Relaxed surfaces of InGa7O12 (P-1)

Miller indices refer to the conventional cell with roughly a = 7.8 Å, b = 7.9 Å, c = 8.6 Å, alpha = 72.2°, beta = 75.6°, gamma = 66.9°. A slab's termination, or an adsorbate's site, needn't be the most stable one. Unless it was free, the lattice is the bulk crystal's, which may come from another functional.

A (110) slab (28 Ga, 4 In and 48 O atoms), relaxed in r2SCAN:
80
Lattice="8.5092 0 0 0.4556 8.4972 0 0 0 24.719" pbc="T T F"
O 1.088 1.32 7.204
O 7.561 7.458 7.202
O 5.328 0.893 7.309
O 7.766 3.201 7.305
O 1.467 5.182 7.317
O 3.689 7.287 7.317
O 3.203 3.396 7.381
O 5.383 5.46 7.385
In 7.465 1.076 7.454
Ga 1.232 3.248 7.579
Ga 3.431 5.337 7.631
Ga 5.632 7.42 7.59
Ga 2.127 0.058 8.104
Ga 8.766 6.354 8.1
Ga 4.3 2.153 8.221
Ga 6.569 4.298 8.221
O 1.354 7.521 9.024
O 3.177 1.088 9.25
O 5.464 3.195 9.238
O 7.684 5.367 9.257
O 1.193 3.18 9.471
O 3.393 5.379 9.537
O 5.701 7.451 9.485
O 7.495 1.036 9.573
Ga 6.297 0.041 10.538
Ga 8.563 2.183 10.525
Ga 2.288 4.247 10.485
Ga 4.58 6.41 10.509
In 1.448 7.415 11.146
Ga 3.258 1.064 11.213
Ga 5.494 3.172 11.206
Ga 7.693 5.274 11.226
O 7.421 3.358 11.323
O 3.538 7.643 11.348
O 5.199 1.245 11.366
O 3.449 3.093 11.351
O 5.664 5.221 11.418
O 1.121 5.333 11.381
O 1.211 1.072 11.454
O 7.792 7.308 11.47
O 5.437 3.366 13.249
O 3.054 1.105 13.265
O 3.6 5.341 13.338
O 7.565 5.453 13.301
O 7.576 0.932 13.353
O 1.183 3.031 13.371
O 5.809 7.316 13.396
O 1.272 7.581 13.368
Ga 1.007 1.112 13.506
Ga 5.537 5.4 13.493
Ga 7.736 7.503 13.513
In 3.273 3.259 13.573
Ga 6.477 2.136 14.181
Ga 8.65 4.264 14.21
Ga 2.432 6.427 14.234
Ga 4.666 8.491 14.194
O 5.279 1.141 15.146
O 7.529 3.223 15.234
O 1.328 5.295 15.182
O 3.528 7.494 15.248
O 1.088 1.088 15.469
O 5.546 5.307 15.462
O 7.766 7.479 15.481
O 3.366 3.153 15.695
Ga 8.474 0.024 16.498
Ga 6.661 6.376 16.498
Ga 2.138 2.119 16.615
Ga 4.464 4.32 16.619
Ga 7.598 3.254 17.129
Ga 1.289 5.337 17.088
Ga 3.489 7.426 17.14
In 5.309 1.1 17.265
O 7.847 5.214 17.334
O 1.518 7.278 17.338
O 7.446 1.284 17.41
O 1.031 3.387 17.402
O 3.254 5.492 17.402
O 5.464 7.473 17.414
O 3.177 0.857 17.515
O 5.669 3.216 17.517

A (110) slab (42 Ga, 6 In and 72 O atoms), relaxed in r2SCAN with the first 46 atoms held:
120
Lattice="8.5092 0 0 0.4556 8.4972 0 0 0 30.7794" pbc="T T F"
O 5.647 5.236 11.418
O 1.203 1.081 11.468
O 7.792 7.318 11.489
O 5.437 3.356 13.23
O 3.062 1.095 13.251
O 7.583 5.438 13.301
O 7.568 0.949 13.408
O 1.157 3.06 13.45
O 3.568 5.366 13.419
O 1.288 7.571 13.393
Ga 0.991 1.137 13.493
In 3.243 3.284 13.497
Ga 5.51 5.418 13.452
O 5.795 7.325 13.454
Ga 7.722 7.521 13.501
Ga 6.472 2.164 14.238
Ga 8.635 4.288 14.33
Ga 4.635 8.493 14.256
Ga 2.418 6.441 14.366
O 5.264 1.152 15.178
O 7.495 3.245 15.336
O 1.27 5.355 15.322
O 1.117 1.066 15.444
O 5.563 5.274 15.411
O 3.506 7.534 15.368
O 7.798 7.454 15.457
O 3.348 3.159 15.602
Ga 8.487 0.024 16.45
Ga 6.651 6.368 16.413
Ga 2.14 2.148 16.542
Ga 4.434 4.316 16.523
In 5.369 1.028 17.282
O 7.456 1.252 17.33
Ga 7.622 3.174 17.286
Ga 1.347 5.287 17.279
O 3.273 5.484 17.325
Ga 3.559 7.391 17.328
O 1.044 3.363 17.372
O 7.781 5.238 17.387
O 5.5 7.442 17.361
O 3.176 0.956 17.549
O 5.551 3.216 17.529
O 1.486 7.371 17.479
O 7.41 3.23 19.311
O 1.276 5.49 19.291
O 3.421 7.573 19.361
O 1.089 1.312 7.198
O 7.57 7.456 7.203
O 5.33 0.892 7.299
O 7.767 3.202 7.297
O 1.466 5.183 7.318
O 3.689 7.288 7.312
In 7.466 1.076 7.443
O 3.204 3.393 7.366
O 5.389 5.46 7.371
Ga 1.231 3.244 7.562
Ga 3.434 5.337 7.609
Ga 5.636 7.42 7.575
Ga 2.124 0.052 8.111
Ga 8.77 6.356 8.118
Ga 4.301 2.151 8.214
Ga 6.573 4.3 8.22
O 1.362 7.516 9.049
O 3.177 1.089 9.249
O 5.464 3.196 9.232
O 7.681 5.368 9.268
O 1.193 3.169 9.451
O 3.403 5.373 9.511
O 5.712 7.449 9.467
O 7.502 1.03 9.559
Ga 2.287 4.248 10.444
Ga 6.305 0.036 10.523
Ga 8.565 2.179 10.509
Ga 4.581 6.413 10.475
Ga 3.271 1.05 11.216
Ga 5.506 3.158 11.204
In 1.462 7.404 11.186
O 5.204 1.24 11.343
O 3.443 3.098 11.328
O 7.422 3.354 11.302
Ga 7.708 5.261 11.251
O 3.546 7.638 11.326
O 1.13 5.325 11.358
O 3.409 3.072 19.436
O 7.938 7.484 19.421
O 1.191 0.957 19.477
O 5.17 1.214 19.452
O 5.522 5.17 19.454
Ga 1.36 7.548 19.528
Ga 3.107 1.154 19.576
Ga 5.341 3.262 19.564
In 7.606 5.405 19.594
Ga 6.325 0.064 20.335
Ga 8.557 2.132 20.27
Ga 2.308 4.276 20.256
Ga 4.487 6.396 20.304
O 1.111 3.282 21.22
O 7.42 1.143 21.328
O 3.357 5.36 21.312
O 5.665 7.436 21.268
O 3.149 1.115 21.547
O 5.436 3.222 21.531
O 1.388 7.441 21.511
O 7.706 5.293 21.731
Ga 2.04 0.011 22.559
Ga 4.312 2.161 22.565
Ga 6.489 4.26 22.668
Ga 8.808 6.453 22.662
Ga 7.381 1.067 23.217
Ga 3.432 5.389 23.205
Ga 5.635 7.472 23.17
In 1.146 3.236 23.337
O 5.409 0.919 23.414
O 3.679 7.349 23.408
O 0.846 1.11 23.482
O 3.283 3.419 23.48
O 5.379 5.521 23.467
O 7.603 7.626 23.461
O 7.524 2.999 23.581
O 1.499 5.353 23.577

A (110) slab with OH added as an adsorbate (28 Ga, 1 H, 4 In and 49 O atoms, net moment 1 μB), relaxed in r2SCAN with the first 40 atoms held:
82
Lattice="8.5071 0 0 0.4523 8.4963 0 0 0 24.6942" pbc="T T F"
O 1.08 1.325 5.942
O 7.549 7.462 5.941
O 5.32 0.898 6.046
O 7.755 3.206 6.042
O 3.194 3.4 6.118
O 1.457 5.187 6.054
O 5.372 5.464 6.123
O 3.678 7.292 6.054
In 7.455 1.082 6.193
Ga 1.222 3.253 6.317
Ga 5.62 7.425 6.328
Ga 3.42 5.343 6.369
Ga 2.119 0.063 6.841
Ga 8.754 6.358 6.837
Ga 4.291 2.158 6.958
Ga 6.558 4.302 6.959
O 1.345 7.524 7.762
O 3.168 1.094 7.989
O 5.454 3.199 7.977
O 7.672 5.371 7.996
O 1.183 3.186 8.209
O 5.688 7.456 8.222
O 7.486 1.041 8.31
O 3.381 5.385 8.275
Ga 2.279 4.252 9.224
Ga 4.569 6.415 9.248
Ga 6.287 0.046 9.276
Ga 8.553 2.189 9.264
Ga 5.484 3.176 9.944
In 1.438 7.419 9.882
Ga 3.25 1.07 9.952
Ga 7.681 5.279 9.964
O 5.19 1.25 10.105
O 3.439 3.098 10.09
O 7.41 3.363 10.061
O 1.111 5.338 10.12
O 3.526 7.648 10.086
O 1.202 1.077 10.191
O 5.653 5.226 10.156
O 7.78 7.313 10.207
O 3.048 1.103 12.016
O 5.425 3.373 11.982
O 7.548 5.461 12.033
O 7.565 0.94 12.08
O 1.173 3.036 12.1
O 3.584 5.359 12.094
O 1.272 7.586 12.111
Ga 1.002 1.114 12.235
Ga 5.519 5.41 12.233
O 5.784 7.327 12.154
Ga 7.718 7.512 12.243
In 3.261 3.27 12.297
Ga 6.464 2.14 12.91
Ga 8.637 4.272 12.934
Ga 2.431 6.45 13.016
Ga 4.636 8.486 12.986
O 5.275 1.154 13.895
O 1.312 5.293 13.92
O 7.522 3.225 13.963
O 3.511 7.5 14.073
O 1.076 1.103 14.197
O 5.534 5.299 14.199
O 7.759 7.485 14.197
O 3.352 3.161 14.41
Ga 8.469 0.022 15.218
Ga 6.655 6.383 15.213
Ga 2.088 2.181 15.316
Ga 4.454 4.309 15.354
Ga 1.261 5.346 15.823
Ga 7.577 3.27 15.857
In 5.346 1.097 16.01
Ga 3.505 7.367 16.023
O 7.82 5.22 16.066
O 3.226 5.444 16.147
O 1.472 7.268 16.076
O 5.492 7.492 16.124
O 3.193 0.962 16.207
O 7.468 1.291 16.152
O 1.001 3.405 16.152
O 5.663 3.212 16.253
O 3.452 8.026 17.897
H 2.518 8.244 18.051

A (110) slab with OH added as an adsorbate (28 Ga, 1 H, 4 In and 49 O atoms, net moment 1 μB), relaxed in r2SCAN with the first 40 atoms held:
82
Lattice="8.5071 0 0 0.4523 8.4963 0 0 0 24.6942" pbc="T T F"
O 1.08 1.325 5.942
O 7.549 7.462 5.941
O 5.32 0.898 6.046
O 7.755 3.206 6.042
O 3.194 3.4 6.118
O 1.457 5.187 6.054
O 5.372 5.464 6.123
O 3.678 7.292 6.054
In 7.455 1.082 6.193
Ga 1.222 3.253 6.317
Ga 5.62 7.425 6.328
Ga 3.42 5.343 6.369
Ga 2.119 0.063 6.841
Ga 8.754 6.358 6.837
Ga 4.291 2.158 6.958
Ga 6.558 4.302 6.959
O 1.345 7.524 7.762
O 3.168 1.094 7.989
O 5.454 3.199 7.977
O 7.672 5.371 7.996
O 1.183 3.186 8.209
O 5.688 7.456 8.222
O 7.486 1.041 8.31
O 3.381 5.385 8.275
Ga 2.279 4.252 9.224
Ga 4.569 6.415 9.248
Ga 6.287 0.046 9.276
Ga 8.553 2.189 9.264
Ga 5.484 3.176 9.944
In 1.438 7.419 9.882
Ga 3.25 1.07 9.952
Ga 7.681 5.279 9.964
O 5.19 1.25 10.105
O 3.439 3.098 10.09
O 7.41 3.363 10.061
O 1.111 5.338 10.12
O 3.526 7.648 10.086
O 1.202 1.077 10.191
O 5.653 5.226 10.156
O 7.78 7.313 10.207
O 3.057 1.11 12.009
O 5.428 3.363 11.996
O 7.55 5.461 12.032
O 7.556 0.942 12.108
O 1.177 3.035 12.096
O 3.59 5.343 12.062
O 5.793 7.33 12.139
O 1.258 7.588 12.097
Ga 0.996 1.119 12.238
Ga 5.524 5.408 12.223
Ga 7.717 7.513 12.244
In 3.266 3.262 12.312
Ga 8.639 4.267 12.929
Ga 2.419 6.43 12.95
Ga 4.215 0.014 12.962
Ga 6.453 2.134 12.959
O 1.317 5.299 13.905
O 5.272 1.139 13.956
O 7.52 3.247 13.968
O 3.515 7.487 13.976
O 1.092 1.087 14.189
O 5.531 5.317 14.191
O 7.753 7.476 14.212
O 3.357 3.167 14.435
Ga 8.45 0.047 15.219
Ga 6.685 6.344 15.216
Ga 2.131 2.119 15.344
Ga 4.45 4.337 15.361
Ga 1.281 5.328 15.813
Ga 7.599 3.256 15.862
Ga 3.404 7.44 15.851
In 5.304 1.142 16.124
O 7.457 1.324 16.106
O 1.037 3.39 16.134
O 7.851 5.209 16.08
O 3.226 5.505 16.138
O 1.473 7.282 16.062
O 5.412 7.402 16.104
O 3.144 0.84 16.247
O 5.666 3.263 16.267
O 5.542 0.036 17.99
H 5.14 8.278 18.367

A (110) slab with OH added as an adsorbate (28 Ga, 1 H, 4 In and 49 O atoms, net moment 1 μB), relaxed in HSE06+D4 with the first 40 atoms held:
82
Lattice="8.5071 0 0 0.4523 8.4963 0 0 0 24.6942" pbc="T T F"
O 1.08 1.325 5.942
O 7.549 7.462 5.941
O 5.32 0.898 6.046
O 7.755 3.206 6.042
O 3.194 3.4 6.118
O 1.457 5.187 6.054
O 5.372 5.464 6.123
O 3.678 7.292 6.054
In 7.455 1.082 6.193
Ga 1.222 3.253 6.317
Ga 5.62 7.425 6.328
Ga 3.42 5.343 6.369
Ga 2.119 0.063 6.841
Ga 8.754 6.358 6.837
Ga 4.291 2.158 6.958
Ga 6.558 4.302 6.959
O 1.345 7.524 7.762
O 3.168 1.094 7.989
O 5.454 3.199 7.977
O 7.672 5.371 7.996
O 1.183 3.186 8.209
O 5.688 7.456 8.222
O 7.486 1.041 8.31
O 3.381 5.385 8.275
Ga 2.279 4.252 9.224
Ga 4.569 6.415 9.248
Ga 6.287 0.046 9.276
Ga 8.553 2.189 9.264
Ga 5.484 3.176 9.944
In 1.438 7.419 9.882
Ga 3.25 1.07 9.952
Ga 7.681 5.279 9.964
O 5.19 1.25 10.105
O 3.439 3.098 10.09
O 7.41 3.363 10.061
O 1.111 5.338 10.12
O 3.526 7.648 10.086
O 1.202 1.077 10.191
O 5.653 5.226 10.156
O 7.78 7.313 10.207
O 3.057 1.117 11.983
O 5.422 3.36 11.965
O 3.593 5.334 12.027
O 7.55 5.459 12.003
O 7.562 0.939 12.06
O 1.187 3.033 12.061
O 5.798 7.324 12.114
O 1.259 7.591 12.07
Ga 0.996 1.123 12.203
Ga 5.522 5.407 12.192
Ga 7.718 7.516 12.212
In 3.265 3.263 12.28
Ga 4.214 0.01 12.912
Ga 6.455 2.128 12.891
Ga 8.647 4.267 12.871
Ga 2.427 6.428 12.897
O 1.324 5.297 13.84
O 5.282 1.138 13.886
O 7.536 3.225 13.894
O 3.505 7.494 13.913
O 1.082 1.095 14.147
O 5.544 5.296 14.134
O 7.764 7.482 14.162
O 3.353 3.155 14.38
Ga 6.641 6.39 15.156
Ga 8.956 8.487 15.152
Ga 2.125 2.125 15.294
Ga 4.463 4.316 15.285
Ga 1.297 5.335 15.737
Ga 7.589 3.321 15.762
Ga 3.486 7.416 15.795
In 5.269 1.098 16.031
O 7.513 1.316 16.034
O 7.845 5.242 15.982
O 1.524 7.262 16.005
O 5.423 7.459 16.031
O 1.019 3.405 16.061
O 3.248 5.481 16.056
O 3.141 0.854 16.186
O 5.686 3.227 16.169
O 6.392 0.766 17.883
H 6.715 1.585 18.278

A (110) slab with OH added as an adsorbate (28 Ga, 1 H, 4 In and 49 O atoms, net moment 1 μB), relaxed in HSE06+D4 with the first 40 atoms held:
82
Lattice="8.5071 0 0 0.4523 8.4963 0 0 0 24.6942" pbc="T T F"
O 1.08 1.325 5.942
O 7.549 7.462 5.941
O 5.32 0.898 6.046
O 7.755 3.206 6.042
O 3.194 3.4 6.118
O 1.457 5.187 6.054
O 5.372 5.464 6.123
O 3.678 7.292 6.054
In 7.455 1.082 6.193
Ga 1.222 3.253 6.317
Ga 5.62 7.425 6.328
Ga 3.42 5.343 6.369
Ga 2.119 0.063 6.841
Ga 8.754 6.358 6.837
Ga 4.291 2.158 6.958
Ga 6.558 4.302 6.959
O 1.345 7.524 7.762
O 3.168 1.094 7.989
O 5.454 3.199 7.977
O 7.672 5.371 7.996
O 1.183 3.186 8.209
O 5.688 7.456 8.222
O 7.486 1.041 8.31
O 3.381 5.385 8.275
Ga 2.279 4.252 9.224
Ga 4.569 6.415 9.248
Ga 6.287 0.046 9.276
Ga 8.553 2.189 9.264
Ga 5.484 3.176 9.944
In 1.438 7.419 9.882
Ga 3.25 1.07 9.952
Ga 7.681 5.279 9.964
O 5.19 1.25 10.105
O 3.439 3.098 10.09
O 7.41 3.363 10.061
O 1.111 5.338 10.12
O 3.526 7.648 10.086
O 1.202 1.077 10.191
O 5.653 5.226 10.156
O 7.78 7.313 10.207
O 7.569 0.937 12.043
O 3.05 1.11 11.987
O 5.418 3.372 11.955
O 7.546 5.46 12.004
O 1.183 3.033 12.066
O 3.587 5.351 12.055
O 5.787 7.322 12.117
O 1.272 7.589 12.081
Ga 1.001 1.118 12.203
Ga 5.516 5.411 12.197
Ga 7.715 7.515 12.209
In 3.259 3.273 12.265
Ga 6.466 2.137 12.853
Ga 8.642 4.269 12.876
Ga 4.641 8.486 12.926
Ga 2.433 6.446 12.956
O 5.279 1.15 13.83
O 7.527 3.221 13.895
O 1.317 5.289 13.852
O 3.514 7.497 14
O 1.081 1.099 14.148
O 5.538 5.296 14.146
O 7.763 7.482 14.144
O 3.356 3.158 14.356
Ga 6.66 6.378 15.146
Ga 8.472 0.018 15.154
Ga 2.097 2.175 15.255
Ga 4.457 4.305 15.288
Ga 1.265 5.344 15.745
Ga 7.582 3.265 15.778
In 5.35 1.094 15.927
Ga 3.514 7.365 15.931
O 7.826 5.214 15.988
O 1.478 7.262 15.997
O 5.495 7.496 16.04
O 3.204 0.954 16.136
O 7.464 1.287 16.073
O 1.004 3.403 16.073
O 3.232 5.447 16.069
O 5.668 3.203 16.172
O 3.455 8.06 17.81
H 2.523 8.267 17.973

A (110) slab (28 Ga, 4 In and 48 O atoms), relaxed in HSE06+D4 with the first 40 atoms held:
80
Lattice="8.5071 0 0 0.4523 8.4963 0 0 0 24.6942" pbc="T T F"
O 1.08 1.325 5.942
O 7.549 7.462 5.941
O 5.32 0.898 6.046
O 7.755 3.206 6.042
O 3.194 3.4 6.118
O 1.457 5.187 6.054
O 5.372 5.464 6.123
O 3.678 7.292 6.054
In 7.455 1.082 6.193
Ga 1.222 3.253 6.317
Ga 5.62 7.425 6.328
Ga 3.42 5.343 6.369
Ga 2.119 0.063 6.841
Ga 8.754 6.358 6.837
Ga 4.291 2.158 6.958
Ga 6.558 4.302 6.959
O 1.345 7.524 7.762
O 3.168 1.094 7.989
O 5.454 3.199 7.977
O 7.672 5.371 7.996
O 1.183 3.186 8.209
O 5.688 7.456 8.222
O 7.486 1.041 8.31
O 3.381 5.385 8.275
Ga 2.279 4.252 9.224
Ga 4.569 6.415 9.248
Ga 6.287 0.046 9.276
Ga 8.553 2.189 9.264
Ga 5.484 3.176 9.944
In 1.438 7.419 9.882
Ga 3.25 1.07 9.952
Ga 7.681 5.279 9.964
O 5.19 1.25 10.105
O 3.439 3.098 10.09
O 7.41 3.363 10.061
O 1.111 5.338 10.12
O 3.526 7.648 10.086
O 1.202 1.077 10.191
O 5.653 5.226 10.156
O 7.78 7.313 10.207
O 3.05 1.118 11.972
O 5.42 3.368 11.957
O 3.591 5.336 12.035
O 7.552 5.455 12.006
O 7.569 0.934 12.05
O 1.184 3.033 12.07
O 5.8 7.316 12.095
O 1.263 7.586 12.073
Ga 0.997 1.122 12.209
Ga 5.522 5.405 12.196
Ga 7.721 7.51 12.216
In 3.262 3.266 12.279
Ga 6.469 2.137 12.861
Ga 8.644 4.265 12.887
Ga 2.425 6.427 12.912
Ga 4.658 8.493 12.872
O 5.274 1.14 13.819
O 1.323 5.295 13.85
O 7.524 3.223 13.901
O 3.522 7.493 13.914
O 5.538 5.307 14.144
O 1.084 1.09 14.152
O 7.757 7.48 14.161
O 3.36 3.155 14.377
Ga 8.466 0.026 15.169
Ga 6.653 6.378 15.168
Ga 2.134 2.12 15.288
Ga 4.458 4.32 15.292
Ga 1.284 5.337 15.745
Ga 7.59 3.253 15.785
Ga 3.483 7.428 15.796
In 5.304 1.101 15.92
O 7.84 5.212 15.989
O 1.513 7.277 15.993
O 7.432 1.284 16.065
O 1.023 3.388 16.058
O 3.247 5.496 16.059
O 5.457 7.48 16.068
O 3.179 0.857 16.172
O 5.663 3.21 16.173
